Relaxed structures: Fm-3m SrF2(111) on C2/m AlNbO4(001)

6 cells of SrF2(111) on 4 of AlNbO4(001), with [10-1] along [130]; the film is strained by +3.8% and +1.2% in the plane and −2.0% along its normal. The learned potential PET-MAD placed the film on the substrate, for up to three pairs of terminations. DFT then relaxed up to 6 Å on each side of the interface, with the rest of the substrate held and the rest of the film rigid, and the same atoms of each slab alone.

The interface (24 Al, 72 F, 24 Nb, 96 O and 36 Sr atoms), relaxed in r2SCAN+rVV10:
252
Lattice="-5.6323 6.0536 0 -9.3872 -6.0536 0 0 0 50.4" pbc="T T F"
O -11.266 -4.011 6.879
O -7.511 -4.011 6.879
O -9.388 2.042 6.879
O -5.633 2.042 6.879
O -13.142 -1.78 7.013
O -9.387 -1.78 7.013
O -5.632 -1.78 7.013
O -7.51 4.274 7.013
O -11.264 -0.225 7.136
O -7.51 -0.225 7.136
O -3.755 -0.225 7.136
O -5.632 5.829 7.136
Al -11.264 -2.213 7.26
Al -7.509 -2.213 7.26
Al -3.754 -2.213 7.26
Al -5.632 3.841 7.26
Nb -13.143 0.303 7.527
Nb -9.388 0.303 7.527
Nb -5.633 0.303 7.527
Nb -1.878 0.303 7.527
O -11.266 -2.315 9.05
O -7.511 -2.315 9.05
O -3.756 -2.315 9.05
O -5.633 3.739 9.05
O -13.143 0.436 9.315
O -9.389 0.436 9.315
O -5.634 0.436 9.315
O -1.879 0.436 9.315
Nb -11.267 -2.171 10.832
Nb -7.513 -2.171 10.832
Nb -3.758 -2.171 10.832
Nb -5.635 3.883 10.832
O -13.144 -1.645 11.031
O -9.389 -1.645 11.031
O -5.634 -1.645 11.031
O -7.511 4.408 11.031
Al -13.142 0.291 11.166
Al -9.387 0.291 11.166
Al -5.632 0.291 11.166
Al -1.877 0.291 11.166
O -11.266 -3.939 11.421
O -7.511 -3.939 11.421
O -11.264 -0.053 11.389
O -7.509 -0.053 11.389
O -3.754 -0.053 11.389
O -9.388 2.115 11.421
O -5.633 2.115 11.421
O -5.632 6.001 11.389
O -11.265 -2.005 13.115
O -7.51 -2.005 13.115
O -3.755 -2.005 13.115
O -13.142 0.173 13.146
O -9.387 0.173 13.146
O -5.632 0.173 13.146
O -1.877 0.173 13.146
O -5.632 4.049 13.115
Al -11.265 -0.178 13.357
Al -7.51 -0.178 13.357
Al -3.755 -0.178 13.357
Al -5.632 5.876 13.357
O -9.387 -4.296 13.525
O -11.265 1.757 13.525
O -7.51 1.758 13.525
O -3.755 1.757 13.525
Nb -11.265 -3.77 13.732
Nb -7.51 -3.77 13.732
Nb -9.387 2.283 13.732
Nb -5.632 2.283 13.732
O -11.265 -0.332 15.183
O -7.51 -0.332 15.183
O -3.755 -0.332 15.183
O -5.632 5.721 15.183
O -11.265 -3.629 15.519
O -7.51 -3.629 15.519
O -9.387 2.424 15.519
O -5.632 2.424 15.519
Nb -11.265 -0.191 16.971
Nb -7.51 -0.191 16.971
Nb -3.755 -0.191 16.971
Nb -5.632 5.863 16.971
O -13.142 0.335 17.177
O -9.387 0.335 17.177
O -5.632 0.335 17.177
O -1.877 0.335 17.177
Al -11.265 -3.784 17.345
Al -7.51 -3.784 17.345
Al -9.387 2.27 17.345
Al -5.632 2.27 17.345
O -9.387 -4.134 17.556
O -11.265 -1.957 17.587
O -7.51 -1.957 17.587
O -3.755 -1.957 17.587
O -11.265 1.919 17.556
O -7.51 1.919 17.556
O -3.755 1.919 17.556
O -5.632 4.097 17.587
O -3.758 -0.015 19.219
O -11.251 -3.894 19.327
O -7.516 -3.889 19.341
O -11.269 -0.021 19.337
O -7.51 -0.037 19.263
O -5.622 2.148 19.296
O -9.4 2.155 19.297
O -5.628 6.038 19.331
Al -7.509 1.803 19.455
Al -3.74 1.81 19.491
Al -9.382 -4.242 19.578
Al -11.28 1.808 19.564
O -7.51 3.742 19.631
O -9.387 -2.301 19.721
O -5.643 -2.306 19.701
O -3.746 3.734 19.697
Nb -3.755 -1.786 19.805
Nb -5.631 4.251 19.893
Nb -11.264 -1.785 19.964
Nb -7.516 -1.774 19.954
O -7.517 1.618 21.233
O -3.677 1.568 21.307
O -11.303 1.721 21.43
O -9.358 -4.326 21.46
O -3.731 -1.548 21.577
O -7.534 -1.587 21.747
O -5.651 4.252 21.679
O -11.271 -1.69 21.758
Nb -7.492 1.879 22.982
Nb -3.7 1.722 23.076
Nb -11.264 1.885 23.22
Nb -9.349 -4.292 23.26
Al -3.74 -1.732 23.322
O -5.608 2.141 23.447
O -9.375 2.379 23.407
Al -5.612 4.184 23.533
O -7.486 -3.637 23.634
Al -11.311 -1.756 23.645
Al -7.581 -1.647 23.622
O -3.762 3.717 23.621
O -7.537 3.861 23.589
O -11.249 -3.896 23.66
O -5.564 -2.036 23.707
O -5.62 6.008 23.689
O -9.459 -2.171 23.814
O -7.691 0.249 23.811
O -3.683 0.014 23.881
O -11.379 0.126 23.852
F -5.769 3.893 25.343
F -11.572 -1.82 25.534
F -7.514 -1.456 25.469
F -9.01 -4.627 25.682
F -10.685 2.149 25.664
Sr -1.352 -0.281 26.314
Sr -8.406 1.422 26.311
Sr -5.286 -1.47 26.37
Sr -12.359 0.557 26.373
Sr -9.413 -2.466 26.533
Sr -4.069 2.639 26.514
F -3.639 0.275 26.716
F -6.146 1.021 27.026
F -8.569 3.734 26.979
F -9.967 -0.152 27.19
F -11.167 -3.98 27.259
F -7.132 -3.208 27.32
F -13.942 -1.057 27.283
F -5.361 -1.442 28.822
F -1.317 -0.445 28.802
F -8.264 1.549 28.811
F -12.25 0.546 28.883
F -4.176 2.594 28.907
F -9.448 -2.445 28.975
Sr -5.923 0.898 29.598
Sr -8.699 3.939 29.587
Sr -7.143 -3.146 29.689
Sr -9.99 -0.106 29.682
Sr -1.851 1.898 29.677
Sr -4.656 4.963 29.683
F -8.928 -4.813 30.443
F -11.744 -1.786 30.443
F -7.676 -0.777 30.443
F -3.609 0.232 30.443
F -10.493 2.25 30.443
F -6.425 3.259 30.443
F -7.166 -3.135 32.129
F -9.982 -0.108 32.129
F -5.915 0.901 32.129
F -1.847 1.91 32.129
F -8.731 3.928 32.129
F -4.663 4.937 32.129
Sr -8.933 -4.814 32.918
Sr -11.75 -1.787 32.918
Sr -7.682 -0.778 32.918
Sr -3.614 0.231 32.918
Sr -10.498 2.249 32.918
Sr -6.43 3.257 32.918
F -9.45 -2.458 33.709
F -5.382 -1.45 33.709
F -1.314 -0.441 33.709
F -12.266 0.568 33.709
F -8.198 1.577 33.709
F -4.13 2.586 33.709
F -8.939 -4.816 35.395
F -11.755 -1.789 35.395
F -7.688 -0.78 35.395
F -3.62 0.229 35.395
F -10.504 2.246 35.395
F -6.436 3.255 35.395
Sr -9.455 -2.46 36.184
Sr -5.387 -1.451 36.184
Sr -1.319 -0.442 36.184
Sr -12.271 0.567 36.184
Sr -8.203 1.576 36.184
Sr -4.136 2.585 36.184
F -7.155 -3.131 36.974
F -9.971 -0.104 36.974
F -5.903 0.905 36.974
F -1.835 1.913 36.974
F -8.719 3.931 36.974
F -4.652 4.94 36.974
F -9.461 -2.462 38.661
F -5.393 -1.453 38.661
F -1.325 -0.444 38.661
F -12.277 0.565 38.661
F -8.209 1.574 38.661
F -4.141 2.583 38.661
Sr -7.165 -3.133 39.452
Sr -9.981 -0.107 39.452
Sr -5.914 0.902 39.452
Sr -1.846 1.911 39.452
Sr -8.73 3.929 39.452
Sr -4.662 4.938 39.452
F -8.927 -4.812 40.25
F -11.743 -1.786 40.25
F -7.676 -0.777 40.25
F -3.608 0.232 40.25
F -10.492 2.25 40.25
F -6.424 3.259 40.25
F -7.173 -3.14 41.906
F -9.989 -0.113 41.906
F -5.921 0.896 41.906
F -1.854 1.905 41.906
F -8.738 3.923 41.906
F -4.67 4.932 41.906
Sr -8.944 -4.821 42.699
Sr -11.76 -1.794 42.699
Sr -7.692 -0.785 42.699
Sr -3.624 0.224 42.699
Sr -10.508 2.242 42.699
Sr -6.44 3.251 42.699
F -9.466 -2.467 43.462
F -5.399 -1.458 43.462
F -1.331 -0.449 43.462
F -12.282 0.56 43.462
F -8.215 1.569 43.462
F -4.147 2.578 43.462

The strained slab of Fm-3m SrF2(111) alone (72 F and 36 Sr atoms), relaxed in r2SCAN+rVV10:
108
Lattice="-5.6323 6.0536 0 -9.3872 -6.0536 0 0 0 32" pbc="T T F"
F -8.895 -4.793 7.091
F -11.713 -1.767 7.089
F -7.645 -0.757 7.091
F -3.577 0.252 7.088
F -10.463 2.27 7.09
F -6.398 3.275 7.092
Sr -9.423 -2.442 7.854
Sr -5.357 -1.431 7.854
Sr -1.29 -0.423 7.855
Sr -12.238 0.586 7.851
Sr -8.172 1.595 7.853
Sr -4.107 2.602 7.854
F -7.124 -3.11 8.649
F -9.938 -0.086 8.648
F -5.872 0.924 8.649
F -1.803 1.93 8.648
F -8.689 3.954 8.649
F -4.622 4.958 8.648
F -9.441 -2.445 10.303
F -5.372 -1.435 10.303
F -1.303 -0.425 10.305
F -12.256 0.582 10.3
F -8.189 1.591 10.302
F -4.12 2.6 10.304
Sr -7.142 -3.114 11.102
Sr -9.958 -0.088 11.101
Sr -5.89 0.922 11.102
Sr -1.823 1.93 11.101
Sr -8.706 3.948 11.102
Sr -4.638 4.957 11.102
F -8.908 -4.793 11.893
F -11.724 -1.767 11.893
F -7.656 -0.758 11.893
F -3.589 0.251 11.893
F -10.472 2.269 11.893
F -6.405 3.278 11.893
F -7.146 -3.115 13.579
F -9.962 -0.089 13.579
F -5.894 0.92 13.579
F -1.827 1.929 13.579
F -8.711 3.947 13.579
F -4.643 4.956 13.579
Sr -8.913 -4.795 14.368
Sr -11.729 -1.768 14.368
Sr -7.662 -0.759 14.368
Sr -3.594 0.25 14.368
Sr -10.478 2.268 14.368
Sr -6.41 3.277 14.368
F -9.429 -2.439 15.159
F -5.362 -1.43 15.159
F -1.294 -0.421 15.159
F -12.246 0.588 15.159
F -8.178 1.596 15.159
F -4.11 2.605 15.159
F -8.919 -4.797 16.845
F -11.735 -1.77 16.845
F -7.668 -0.761 16.845
F -3.6 0.248 16.845
F -10.484 2.266 16.845
F -6.416 3.275 16.845
Sr -9.435 -2.441 17.634
Sr -5.367 -1.432 17.634
Sr -1.299 -0.423 17.634
Sr -12.251 0.586 17.634
Sr -8.183 1.595 17.634
Sr -4.115 2.604 17.634
F -7.135 -3.112 18.424
F -9.951 -0.085 18.424
F -5.883 0.924 18.424
F -1.815 1.933 18.424
F -8.699 3.951 18.424
F -4.631 4.96 18.424
F -9.441 -2.443 20.111
F -5.373 -1.434 20.111
F -1.305 -0.425 20.111
F -12.257 0.584 20.111
F -8.189 1.593 20.111
F -4.121 2.602 20.111
Sr -7.145 -3.114 20.902
Sr -9.961 -0.087 20.902
Sr -5.894 0.922 20.902
Sr -1.826 1.931 20.902
Sr -8.71 3.948 20.902
Sr -4.642 4.957 20.902
F -8.907 -4.793 21.7
F -11.723 -1.766 21.7
F -7.656 -0.757 21.7
F -3.588 0.251 21.7
F -10.472 2.269 21.7
F -6.404 3.278 21.7
F -7.153 -3.12 23.356
F -9.969 -0.094 23.356
F -5.901 0.915 23.356
F -1.834 1.924 23.356
F -8.717 3.942 23.356
F -4.65 4.951 23.356
Sr -8.923 -4.801 24.149
Sr -11.74 -1.775 24.149
Sr -7.672 -0.766 24.149
Sr -3.604 0.243 24.149
Sr -10.488 2.261 24.149
Sr -6.42 3.27 24.149
F -9.446 -2.448 24.912
F -5.378 -1.439 24.912
F -1.311 -0.43 24.912
F -12.262 0.579 24.912
F -8.194 1.588 24.912
F -4.127 2.597 24.912
